Relaxed structures: P-3m1 SrMg2Bi2(0001) on I-42d CdSiAs2(110)

7 cells of SrMg2Bi2(0001) on 3 of CdSiAs2(110), with [1-100] along [1-10]; the film is strained by +0.4% and −2.4% in the plane and +0.7% along its normal. The learned potential PET-MAD placed the film on the substrate, for up to three pairs of terminations. DFT then relaxed up to 6 Å on each side of the interface, with the rest of the substrate held and the rest of the film rigid, and the same atoms of each slab alone.

The interface (66 As, 42 Bi, 33 Cd, 42 Mg, 33 Si and 21 Sr atoms), relaxed in r2SCAN+rVV10:
237
Lattice="5.0663 6.6295 0 -15.5457 6.6295 0 0 0 60.48" pbc="T T F"
As -11.065 6.015 7.537
As -4.194 6.015 7.537
As 2.677 6.015 7.537
As -0.189 2.437 8.033
As -8.864 9.067 8.033
As -1.994 9.067 8.033
Cd -4.653 3.59 8.432
Cd 2.218 3.59 8.432
Cd -6.457 10.22 8.432
Si -9.18 6.768 8.489
Si -2.309 6.768 8.489
Si 4.561 6.768 8.489
As -7.665 5.722 9.919
As -0.794 5.722 9.919
As -9.469 12.351 9.919
Cd -12.01 6.607 10.007
Cd -5.139 6.607 10.007
Cd 1.731 6.607 10.007
Si -7.808 3.349 10.076
Si -0.937 3.349 10.076
Si -9.612 9.979 10.076
As -3.169 2.596 10.336
As -11.844 9.225 10.336
As -4.973 9.225 10.336
As 0.249 2.643 12.026
As -8.426 9.272 12.026
As -1.556 9.272 12.026
Si -4.366 3.314 12.223
Si 2.505 3.314 12.223
Cd -15.527 6.646 12.212
Cd -8.656 6.646 12.212
Cd -1.786 6.646 12.212
Si -6.17 9.943 12.223
As -11.121 5.673 12.354
As -4.251 5.673 12.354
As 2.62 5.673 12.354
As -3.356 2.352 14.118
As -12.031 8.982 14.118
As -5.16 8.982 14.118
Cd -7.773 3.315 14.287
Cd -0.902 3.315 14.287
Si -12.11 6.63 14.287
Si -5.24 6.63 14.287
Si 1.631 6.63 14.287
Cd -9.577 9.944 14.287
As -7.488 5.935 14.455
As -0.618 5.935 14.455
As -9.293 12.564 14.455
As -10.924 5.935 16.204
As -4.053 5.935 16.204
As 2.818 5.935 16.204
Si 0 0 16.372
Cd -4.338 3.315 16.372
Cd 2.533 3.315 16.372
Si -8.675 6.629 16.372
Si -1.804 6.63 16.372
Cd -6.142 9.944 16.372
As 0.08 2.352 16.541
As -8.595 8.982 16.541
As -1.725 8.982 16.541
As -7.693 5.667 18.29
As -0.822 5.667 18.29
As -9.497 12.296 18.29
Si -7.773 3.315 18.458
Si -0.902 3.315 18.458
Cd -12.11 6.63 18.458
Cd -5.24 6.63 18.458
Cd 1.631 6.63 18.458
Si -9.577 9.944 18.458
As -3.151 2.62 18.627
As -11.826 9.249 18.627
As -4.955 9.249 18.627
As 0.285 2.62 20.376
As -8.39 9.249 20.376
As -1.52 9.249 20.376
Cd 0 0 20.544
Si -4.338 3.315 20.544
Si 2.533 3.315 20.544
Cd -8.675 6.629 20.544
Cd -1.804 6.63 20.544
Si -6.142 9.944 20.544
As -11.128 5.667 20.713
As -4.258 5.667 20.713
As 2.613 5.667 20.713
As -3.356 2.352 22.462
As -12.031 8.982 22.462
As -5.16 8.982 22.462
Cd -7.773 3.315 22.63
Cd -0.902 3.315 22.63
Si -12.11 6.63 22.63
Si -5.24 6.63 22.63
Si 1.631 6.63 22.63
Cd -9.577 9.944 22.63
As -7.488 5.935 22.799
As -0.618 5.935 22.799
As -9.293 12.564 22.799
As -10.905 5.911 24.518
As -4.019 5.915 24.517
As 2.827 5.888 24.531
Si -0.014 0.007 24.699
Cd -4.357 3.311 24.695
Si -8.663 6.626 24.729
Si -1.777 6.631 24.734
Cd -6.19 9.927 24.729
Cd -12.999 9.884 24.799
As 0.048 2.37 24.907
As -8.651 8.984 24.903
As -1.723 8.976 24.865
As -7.667 5.663 26.641
As -9.463 12.298 26.591
As -0.818 5.719 26.7
Cd -12.068 6.622 26.733
Cd -5.212 6.635 26.704
Si -1.009 3.356 26.806
Cd 1.695 6.603 26.784
Si -9.611 9.943 26.849
Si -2.716 9.935 26.767
As -3.26 2.61 26.999
As -4.95 9.229 26.965
As -11.853 9.233 27.155
Cd 4.655 6.761 28.448
As -8.341 9.237 28.706
As 0.16 2.708 28.754
Cd -8.888 6.658 28.804
As -1.714 9.415 28.836
Si -4.46 3.425 28.882
Si -6.089 9.982 28.884
Si 2.401 3.51 28.968
As -11.273 5.65 28.984
As -4.386 5.717 28.96
Cd -1.922 6.706 28.958
As 2.346 5.824 29.238
Mg -7.983 4.252 30.894
Mg 0.645 8.268 31.104
Mg -0.434 3.443 31.192
Mg -12.019 6.822 31.164
Mg 4.021 5.497 31.332
Mg -8.157 9.268 31.286
Mg -4.181 6.332 31.388
Bi -5.18 9.076 31.476
Bi -13.009 9.566 31.707
Bi -1.25 6.127 31.938
Bi -9.236 6.748 32.107
Bi -1.956 1.35 32.439
Bi -5.589 4.034 32.415
Bi -8.886 11.735 32.361
Sr 1.417 5.718 34.15
Sr -10.408 9.414 34.144
Sr -6.023 11.357 34.117
Sr -2.887 3.888 34.238
Sr -6.69 6.664 34.196
Sr -14.781 7.621 34.211
Sr -2.259 8.516 34.183
Bi -0.238 3.507 36.216
Bi -8.348 4.455 36.216
Bi -3.956 6.349 36.216
Bi -12.066 7.296 36.216
Bi 0.436 8.243 36.216
Bi -7.674 9.19 36.216
Bi -11.392 12.031 36.216
Mg -1.916 1.314 37.19
Mg -5.634 4.155 37.19
Mg -1.241 6.049 37.19
Mg -9.351 6.997 37.19
Mg -4.959 8.891 37.19
Mg -13.069 9.838 37.19
Mg -8.677 11.732 37.19
Mg -0.247 3.488 39.172
Mg -8.357 4.436 39.172
Mg -3.965 6.33 39.172
Mg -12.075 7.277 39.172
Mg 0.427 8.224 39.172
Mg -7.683 9.171 39.172
Mg -11.401 12.012 39.172
Bi -1.925 1.296 40.148
Bi -5.643 4.137 40.148
Bi -1.25 6.031 40.148
Bi -9.36 6.978 40.148
Bi -4.968 8.873 40.148
Bi -13.078 9.82 40.148
Bi -8.686 11.714 40.148
Sr -2.94 3.822 42.182
Sr -11.05 4.769 42.182
Sr 1.452 5.716 42.182
Sr -6.658 6.663 42.182
Sr -14.768 7.611 42.182
Sr -2.265 8.558 42.182
Sr -10.375 9.505 42.182
Bi -0.238 3.507 44.214
Bi -8.348 4.455 44.214
Bi -3.956 6.349 44.214
Bi -12.066 7.296 44.214
Bi 0.436 8.243 44.214
Bi -7.674 9.19 44.214
Bi -11.392 12.031 44.214
Mg -1.916 1.314 45.188
Mg -5.634 4.155 45.188
Mg -1.241 6.049 45.188
Mg -9.351 6.997 45.188
Mg -4.959 8.891 45.188
Mg -13.069 9.838 45.188
Mg -8.677 11.732 45.188
Mg -0.247 3.488 47.17
Mg -8.357 4.436 47.17
Mg -3.965 6.33 47.17
Mg -12.075 7.277 47.17
Mg 0.427 8.224 47.17
Mg -7.683 9.171 47.17
Mg -11.401 12.012 47.17
Bi -1.925 1.296 48.146
Bi -5.643 4.137 48.146
Bi -1.25 6.031 48.146
Bi -9.36 6.978 48.146
Bi -4.968 8.873 48.146
Bi -13.078 9.82 48.146
Bi -8.686 11.714 48.146
Sr -2.929 3.828 50.195
Sr -11.039 4.775 50.195
Sr 1.463 5.723 50.195
Sr -6.647 6.67 50.195
Sr -14.757 7.617 50.195
Sr -2.255 8.564 50.195
Sr -10.365 9.511 50.195
Bi -0.225 3.518 52.341
Bi -8.335 4.465 52.341
Bi -3.943 6.359 52.341
Bi -12.053 7.306 52.341
Bi 0.449 8.253 52.341
Bi -7.661 9.2 52.341
Bi -11.379 12.041 52.341
Mg -1.902 1.33 52.945
Mg -5.619 4.171 52.945
Mg -1.227 6.066 52.945
Mg -9.337 7.013 52.945
Mg -4.945 8.907 52.945
Mg -13.055 9.854 52.945
Mg -8.663 11.748 52.945

The strained slab of P-3m1 SrMg2Bi2(0001) alone (42 Bi, 42 Mg and 21 Sr atoms), relaxed in r2SCAN+rVV10:
105
Lattice="5.0663 6.6295 0 -15.5457 6.6295 0 0 0 34.56" pbc="T T F"
Mg -0.26 3.477 6.506
Mg -8.37 4.423 6.505
Mg -3.978 6.318 6.507
Mg -12.088 7.265 6.506
Mg 0.414 8.212 6.506
Mg -7.695 9.159 6.505
Mg -11.414 12 6.506
Bi -1.935 1.286 7.133
Bi -5.652 4.127 7.137
Bi -1.26 6.02 7.134
Bi -9.37 6.968 7.133
Bi -4.978 8.862 7.134
Bi -13.088 9.809 7.136
Bi -8.696 11.703 7.135
Sr -2.949 3.808 9.289
Sr -11.059 4.755 9.289
Sr 1.443 5.703 9.289
Sr -6.668 6.65 9.289
Sr -14.777 7.597 9.289
Sr -2.275 8.544 9.289
Sr -10.385 9.49 9.289
Bi -0.237 3.507 11.316
Bi -8.347 4.455 11.316
Bi -3.954 6.349 11.316
Bi -12.064 7.296 11.316
Bi 0.438 8.243 11.316
Bi -7.672 9.19 11.316
Bi -11.39 12.031 11.316
Mg -1.914 1.314 12.291
Mg -5.632 4.155 12.291
Mg -1.24 6.049 12.291
Mg -9.35 6.997 12.291
Mg -4.958 8.891 12.291
Mg -13.068 9.838 12.291
Mg -8.676 11.732 12.291
Mg -0.246 3.488 14.273
Mg -8.356 4.436 14.273
Mg -3.964 6.33 14.273
Mg -12.074 7.277 14.273
Mg 0.428 8.224 14.273
Mg -7.682 9.171 14.273
Mg -11.4 12.012 14.273
Bi -1.923 1.296 15.249
Bi -5.641 4.137 15.249
Bi -1.249 6.031 15.249
Bi -9.359 6.978 15.249
Bi -4.967 8.873 15.249
Bi -13.077 9.82 15.249
Bi -8.685 11.714 15.249
Sr -2.938 3.822 17.283
Sr -11.048 4.769 17.283
Sr 1.454 5.716 17.283
Sr -6.656 6.663 17.283
Sr -14.766 7.611 17.283
Sr -2.264 8.558 17.283
Sr -10.374 9.505 17.283
Bi -0.237 3.507 19.314
Bi -8.347 4.455 19.314
Bi -3.954 6.349 19.314
Bi -12.064 7.296 19.314
Bi 0.438 8.243 19.314
Bi -7.672 9.19 19.314
Bi -11.39 12.031 19.314
Mg -1.914 1.314 20.289
Mg -5.632 4.155 20.289
Mg -1.24 6.049 20.289
Mg -9.35 6.997 20.289
Mg -4.958 8.891 20.289
Mg -13.068 9.838 20.289
Mg -8.676 11.732 20.289
Mg -0.246 3.488 22.271
Mg -8.356 4.436 22.271
Mg -3.964 6.33 22.271
Mg -12.074 7.277 22.271
Mg 0.428 8.224 22.271
Mg -7.682 9.171 22.271
Mg -11.4 12.012 22.271
Bi -1.923 1.296 23.247
Bi -5.641 4.137 23.247
Bi -1.249 6.031 23.247
Bi -9.359 6.978 23.247
Bi -4.967 8.873 23.247
Bi -13.077 9.82 23.247
Bi -8.685 11.714 23.247
Sr -2.928 3.828 25.296
Sr -11.038 4.775 25.296
Sr 1.464 5.723 25.296
Sr -6.646 6.67 25.296
Sr -14.756 7.617 25.296
Sr -2.254 8.564 25.296
Sr -10.364 9.511 25.296
Bi -0.224 3.518 27.441
Bi -8.334 4.465 27.441
Bi -3.942 6.359 27.441
Bi -12.052 7.306 27.441
Bi 0.45 8.253 27.441
Bi -7.66 9.2 27.441
Bi -11.377 12.041 27.441
Mg -1.9 1.33 28.045
Mg -5.618 4.171 28.045
Mg -1.226 6.066 28.045
Mg -9.336 7.013 28.045
Mg -4.944 8.907 28.045
Mg -13.054 9.854 28.045
Mg -8.662 11.748 28.045
